Relaxed surfaces of TiCo (Pm-3m)

Miller indices refer to the conventional cell with roughly a = 3.0 Å. A slab's termination, or an adsorbate's site, needn't be the most stable one. Unless it was free, the lattice is the bulk crystal's, which may come from another functional.

A (110) slab (7 Co and 7 Ti atoms, net moment 2.4 μB), relaxed in PBEsol:
14
Lattice="2.9404 0 0 0 4.1584 0 0 0 27.1752" pbc="T T F"
Ti 0 0 7.294
Co 1.47 2.079 7.59
Co 1.47 0 9.402
Ti 0 2.079 9.421
Ti 0 0 11.508
Co 1.47 2.079 11.511
Co 1.47 0 13.588
Ti 0 2.079 13.588
Ti 0 0 15.667
Co 1.47 2.079 15.664
Co 1.47 0 17.773
Ti 0 2.079 17.754
Co 1.47 2.079 19.585
Ti 0 0 19.881

A (211) slab (9 Co and 9 Ti atoms, net moment 1.3 μB), relaxed in PBEsol:
18
Lattice="4.1584 0 0 0 5.093 0 0 0 24.3034" pbc="T T F"
Ti 0 0.037 7.443
Co 0 2.57 7.667
Ti 2.079 3.336 8.453
Co 2.079 0.73 8.652
Ti 0 1.746 9.753
Co 0 4.327 9.761
Ti 2.079 0.003 10.937
Co 2.079 2.588 10.954
Co 0 0.849 12.152
Ti 0 3.395 12.152
Co 2.079 4.203 13.35
Ti 2.079 1.694 13.367
Co 0 2.463 14.543
Ti 0 5.045 14.55
Co 2.079 0.968 15.652
Ti 2.079 3.455 15.851
Co 0 4.221 16.637
Ti 0 1.661 16.861

A (320) slab (26 Co and 26 Ti atoms, net moment 7.1 μB), relaxed in PBEsol:
52
Lattice="2.9404 0 0 0 21.2038 0 0 0 25.3019" pbc="T T F"
Co 1.47 21.124 7.584
Ti 0 1.79 7.765
Ti 0 12.512 7.858
Co 1.47 3.711 8.47
Ti 0 5.737 8.535
Co 1.47 14.271 8.459
Ti 0 16.313 8.506
Co 1.47 7.674 9.228
Ti 0 9.71 9.248
Co 1.47 18.266 9.164
Ti 0 20.355 9.258
Co 1.47 11.77 9.703
Co 1.47 1.237 9.824
Ti 0 3.289 10.255
Ti 0 13.876 10.302
Co 1.47 5.335 10.622
Co 1.47 15.943 10.58
Ti 0 7.371 11.043
Ti 0 17.97 10.991
Co 1.47 9.459 11.378
Co 1.47 20.036 11.427
Ti 0 0.797 11.821
Ti 0 11.39 11.797
Co 1.47 2.844 12.286
Co 1.47 13.47 12.284
Ti 0 15.506 12.644
Ti 0 4.882 12.658
Co 1.47 6.918 13.018
Co 1.47 17.544 13.016
Ti 0 8.998 13.505
Ti 0 19.591 13.481
Co 1.47 0.352 13.875
Co 1.47 10.929 13.924
Ti 0 2.418 14.311
Ti 0 13.017 14.259
Co 1.47 4.445 14.722
Co 1.47 15.053 14.68
Ti 0 6.512 14.999
Ti 0 17.099 15.046
Co 1.47 19.151 15.478
Co 1.47 8.618 15.599
Ti 0 0.034 16.044
Co 1.47 2.122 16.138
Ti 0 10.678 16.054
Co 1.47 12.714 16.074
Ti 0 4.075 16.795
Co 1.47 6.117 16.843
Ti 0 14.651 16.767
Co 1.47 16.677 16.832
Ti 0 7.876 17.444
Ti 0 18.599 17.537
Co 1.47 20.468 17.718

A (320) slab (13 Co and 13 Ti atoms, net moment 3.5 μB), relaxed in PBEsol with the first 10 atoms held:
26
Lattice="2.9404 0 0 0 10.6019 0 0 0 24.8941" pbc="T T F"
Co 1.47 5.301 10.612
Ti 0 7.34 11.02
Co 1.47 9.379 11.428
Ti 0 0.816 11.835
Co 1.47 2.854 12.243
Ti 0 4.893 12.651
Co 1.47 6.932 13.059
Ti 0 8.971 13.466
Co 1.47 0.408 13.874
Ti 0 2.447 14.282
Co 1.47 10.478 7.598
Ti 0 1.743 7.762
Co 1.47 3.678 8.446
Ti 0 5.703 8.512
Co 1.47 7.622 9.189
Ti 0 9.719 9.279
Co 1.47 1.209 9.824
Ti 0 3.27 10.233
Co 1.47 4.481 14.705
Ti 0 6.519 15.02
Co 1.47 8.632 15.573
Ti 0 0.083 16.016
Co 1.47 2.132 16.085
Ti 0 4.074 16.782
Co 1.47 6.13 16.859
Ti 0 7.917 17.43

A (221) slab (22 Co and 22 Ti atoms, net moment 0.8 μB), relaxed in PBEsol:
44
Lattice="6.575 0 0 -2.63 7.89 0 0 0 25.4816" pbc="T T F"
Ti 6.568 0.003 7.551
Co 0.75 2.228 8.172
Co -0.663 6.543 8.154
Ti 2.698 0.874 8.305
Ti 1.233 4.801 8.322
Co 2.055 7.226 8.951
Co 3.158 3.281 9.055
Ti 5.231 1.888 9.234
Ti 3.972 5.571 9.201
Co 0.565 0.182 9.856
Co -0.56 4.198 9.912
Ti 1.303 2.588 10.321
Ti -0.03 6.601 10.297
Co 3.313 1.058 10.779
Co 1.948 5.08 10.753
Ti 2.634 7.452 11.245
Ti 3.929 3.506 11.264
Co 4.552 5.907 11.748
Co 5.882 1.955 11.773
Ti 1.316 0.43 12.284
Ti -0.006 4.386 12.256
Co 1.973 2.849 12.741
Co 0.658 6.794 12.741
Ti 3.951 1.313 13.226
Ti 2.629 5.268 13.198
Co 4.638 3.743 13.709
Co 3.338 7.682 13.734
Ti 0.016 2.192 14.217
Ti -1.319 6.136 14.237
Co 1.997 0.619 14.729
Co 0.632 4.641 14.703
Ti 2.642 3.111 15.161
Ti 1.345 6.987 15.185
Co 4.505 1.5 15.569
Co 3.38 5.517 15.626
Ti 5.289 3.811 16.248
Ti -0.027 0.127 16.28
Co 0.787 2.417 16.427
Co -0.74 6.363 16.53
Ti 2.712 0.898 17.159
Ti 1.247 4.824 17.176
Co 3.195 3.471 17.31
Co 1.978 7.045 17.328
Ti 3.952 5.696 17.93

A (311) slab (24 Co and 24 Ti atoms, net moment 6.4 μB), relaxed in PBEsol:
48
Lattice="7.2026 0 0 -2.4009 7.9627 0 0 0 25.3389" pbc="T T F"
Ti 0.217 0.074 7.508
Co 1.33 4.718 8.03
Co 2.429 0.747 8.185
Ti 4.795 1.549 8.294
Ti 3.701 5.335 8.279
Co -0.065 1.972 8.86
Co -1.322 6.304 8.853
Ti 1.235 6.863 8.978
Ti 2.334 2.895 9.054
Co 3.578 7.581 9.51
Co 4.729 3.601 9.687
Ti -0.053 4.344 9.83
Ti 1.267 0.37 10.121
Co 2.433 5.09 10.427
Co 3.72 1.099 10.502
Ti 6.023 1.807 10.927
Ti 4.815 5.804 10.91
Co 0.061 6.481 11.348
Co 1.201 2.598 11.356
Ti 2.399 7.238 11.75
Ti 3.582 3.246 11.774
Co -1.193 3.993 12.197
Co 0.023 0.005 12.284
Ti 1.164 4.708 12.602
Ti 2.438 0.721 12.737
Co 4.794 1.437 13.142
Co 3.579 5.424 13.055
Ti 0.019 2.183 13.565
Ti -1.199 6.154 13.589
Co 2.4 2.831 13.983
Co 1.139 6.911 13.991
Ti 4.781 3.622 14.412
Ti 3.588 7.588 14.429
Co -0.119 4.33 14.837
Co 1.168 0.34 14.912
Ti 2.334 5.059 15.218
Ti 3.654 1.085 15.509
Co 6.075 1.828 15.652
Co 4.825 5.811 15.828
Ti 1.267 2.534 16.285
Ti -0.035 6.529 16.361
Co 3.667 3.457 16.479
Co 2.522 7.088 16.486
Ti 6.008 3.88 17.045
Ti 7.103 0.094 17.06
Co 1.173 4.682 17.154
Co 2.271 0.711 17.309
Ti 3.384 5.355 17.831

A (210) slab (16 Co and 16 Ti atoms, net moment 5.5 μB), relaxed in PBEsol:
32
Lattice="2.9404 0 0 0 13.15 0 0 0 25.22" pbc="T T F"
Co 1.47 12.749 7.626
Ti 0 1.435 8.022
Ti 0 8.119 8.108
Co 1.47 3.236 8.95
Co 1.47 9.76 8.899
Ti 0 5.205 9.182
Ti 0 11.81 9.203
Co 1.47 7.199 9.885
Co 1.47 0.662 9.997
Ti 0 2.66 10.693
Ti 0 9.214 10.714
Co 1.47 4.694 11.274
Co 1.47 11.22 11.308
Ti 0 6.554 11.905
Ti 0 13.128 11.913
Co 1.47 1.958 12.598
Co 1.47 8.562 12.622
Ti 0 3.966 13.315
Ti 0 10.542 13.307
Co 1.47 5.826 13.946
Co 1.47 12.45 13.912
Ti 0 1.306 14.506
Ti 0 7.86 14.527
Co 1.47 9.858 15.223
Co 1.47 3.321 15.335
Ti 0 5.315 16.038
Ti 0 11.86 16.017
Co 1.47 0.76 16.321
Co 1.47 7.284 16.27
Ti 0 2.401 17.112
Ti 0 9.085 17.198
Co 1.47 10.921 17.594

A (310) slab (11 Co and 11 Ti atoms, net moment 5.1 μB), relaxed in PBEsol:
22
Lattice="2.9404 0 0 0 9.2985 0 0 0 23.9985" pbc="T T F"
Ti 0 0.23 7.481
Co 1.47 4.688 7.617
Ti 0 6.494 8.182
Co 1.47 1.731 8.487
Ti 0 3.692 9.135
Co 1.47 8.385 9.138
Co 1.47 5.601 10.128
Ti 0 0.931 10.231
Ti 0 7.418 11.008
Co 1.47 2.821 11.119
Co 1.47 0 11.999
Ti 0 4.649 11.999
Co 1.47 6.477 12.879
Ti 0 1.881 12.99
Ti 0 8.367 13.768
Co 1.47 3.698 13.87
Co 1.47 0.913 14.861
Ti 0 5.606 14.864
Co 1.47 7.567 15.511
Ti 0 2.804 15.816
Co 1.47 4.61 16.381
Ti 0 9.068 16.518

A (210) slab (8 Co and 8 Ti atoms, net moment 2.8 μB), relaxed in PBEsol with the first 6 atoms held:
16
Lattice="2.9404 0 0 0 6.575 0 0 0 24.5625" pbc="T T F"
Ti 0 2.63 10.638
Co 1.47 4.603 11.295
Ti 0 0 11.953
Co 1.47 1.973 12.61
Ti 0 3.945 13.268
Co 1.47 5.918 13.925
Co 1.47 6.123 7.627
Ti 0 1.386 7.984
Co 1.47 3.191 8.875
Ti 0 5.214 9.221
Co 1.47 0.638 9.985
Ti 0 1.339 14.51
Co 1.47 3.372 15.301
Ti 0 5.357 16.001
Co 1.47 0.79 16.297
Ti 0 2.47 17.081

A (311) slab (12 Co and 12 Ti atoms, net moment 4.4 μB), relaxed in PBEsol with the first 10 atoms held:
24
Lattice="4.1584 0 0 2.0792 6.8959 0 0 0 24.8956" pbc="T T F"
Ti 4.158 2.508 10.453
Co 4.158 5.015 10.896
Ti 2.079 0.627 11.34
Co 2.079 3.135 11.783
Ti 2.079 5.642 12.226
Co 4.158 1.254 12.669
Ti 4.158 3.761 13.113
Co 4.158 6.269 13.556
Ti 2.079 1.881 13.999
Co 2.079 4.388 14.443
Co 2.079 5.759 7.649
Ti 4.158 1.265 7.855
Co 4.158 3.663 8.493
Ti 4.158 6.219 8.621
Co 2.079 1.752 9.19
Ti 2.079 4.33 9.481
Co 4.158 0.013 10.013
Ti 4.158 0.003 14.864
Co 4.158 2.558 15.407
Ti 4.158 5.105 15.885
Co 2.079 0.819 16.165
Ti 2.079 3.254 16.638
Co 2.079 5.744 16.801
Ti 4.158 1.149 17.417

A (111) slab (14 Co and 14 Ti atoms, net moment 4.5 μB), relaxed in PBEsol:
28
Lattice="4.1584 0 0 0 7.2026 0 0 0 26.5836" pbc="T T F"
Co 0 0.017 7.833
Ti 0 2.423 8.231
Ti 2.079 5.981 8.217
Co 2.079 1.254 9.075
Co 0 4.77 9.164
Ti 2.079 3.597 9.836
Ti 0 7.202 9.923
Co 0 2.417 10.685
Co 2.079 5.983 10.714
Ti 2.079 1.212 11.593
Ti 0 4.791 11.601
Co 2.079 3.597 12.421
Co 0 0.001 12.471
Ti 0 2.401 13.292
Ti 2.079 6.002 13.292
Co 0 4.8 14.113
Co 2.079 1.205 14.163
Ti 0 0.011 14.983
Ti 2.079 3.59 14.991
Co 0 2.385 15.899
Co 2.079 6.021 15.87
Ti 2.079 1.204 16.748
Ti 0 4.803 16.661
Co 0 0.032 17.42
Co 2.079 3.548 17.509
Ti 0 2.378 18.352
Ti 2.079 6.023 18.367
Co 0 4.784 18.751

A (221) slab (11 Co and 11 Ti atoms, net moment 2.3 μB), relaxed in PBEsol with the first 8 atoms held:
22
Lattice="4.1584 0 0 2.0792 6.2376 0 0 0 24.9915" pbc="T T F"
Co 4.158 3.465 10.781
Ti 2.079 4.851 11.271
Co 2.079 0 11.761
Ti 4.158 1.386 12.251
Co 2.079 2.772 12.741
Ti 4.158 4.158 13.231
Co 2.079 5.545 13.721
Ti 2.079 0.693 14.211
Ti 4.158 0.048 7.517
Co 2.079 1.336 8.089
Ti 4.158 2.821 8.248
Co 2.079 4.194 8.96
Ti 4.158 5.52 9.298
Co 4.158 0.746 9.771
Ti 2.079 2.086 10.286
Co 4.158 2.063 14.687
Ti 2.079 3.469 15.165
Co 4.158 4.867 15.638
Ti 2.079 6.213 16.258
Co 2.079 1.384 16.42
Ti 4.158 2.745 17.106
Co 2.079 3.971 17.223
